Relaxed structures from a DFT study of a free-standing 1.02 nm diameter [110] nanowire of Cu (Fm-3m); 18 atoms per repeat

They can include metastable forms, forms that only their symmetry keeps from distorting, and reference structures, such as a clean host or a free molecule. Many lattices were held, and may come from another functional.

A wire (18 Cu atoms), relaxed in PBEsol:
18
Lattice="2.5284 0 0 0 20.7 0 0 -10.35 17.9267" pbc="T F F"
Cu 1.264 4.815 4.872
Cu 0 2.701 4.955
Cu 0 6.927 4.976
Cu 1.264 3.378 6.93
Cu 0 5.536 6.944
Cu 1.264 7.727 6.938
Cu 0 1.289 6.977
Cu 0 8.439 8.933
Cu 1.264 1.911 8.994
Cu 0 4.087 8.961
Cu 1.264 6.263 8.965
Cu 1.264 9.061 10.949
Cu 0 2.623 10.988
Cu 1.264 4.814 10.983
Cu 0 6.972 10.997
Cu 1.264 3.423 12.951
Cu 1.264 7.649 12.972
Cu 0 5.535 13.054

A wire (18 Cu atoms), relaxed in r2SCAN:
18
Lattice="2.5284 0 0 0 20.7 0 0 -10.35 17.9267" pbc="T F F"
Cu 1.264 4.816 4.85
Cu 0 2.697 4.931
Cu 0 6.934 4.962
Cu 1.264 3.367 6.918
Cu 0 5.534 6.931
Cu 1.264 7.741 6.931
Cu 0 1.273 6.953
Cu 0 8.459 8.94
Cu 1.264 1.891 8.986
Cu 0 4.08 8.963
Cu 1.264 6.27 8.964
Cu 0 2.609 10.996
Cu 1.264 4.816 10.996
Cu 0 6.983 11.009
Cu 1.264 9.078 10.973
Cu 1.264 3.416 12.965
Cu 1.264 7.653 12.996
Cu 0 5.534 13.077
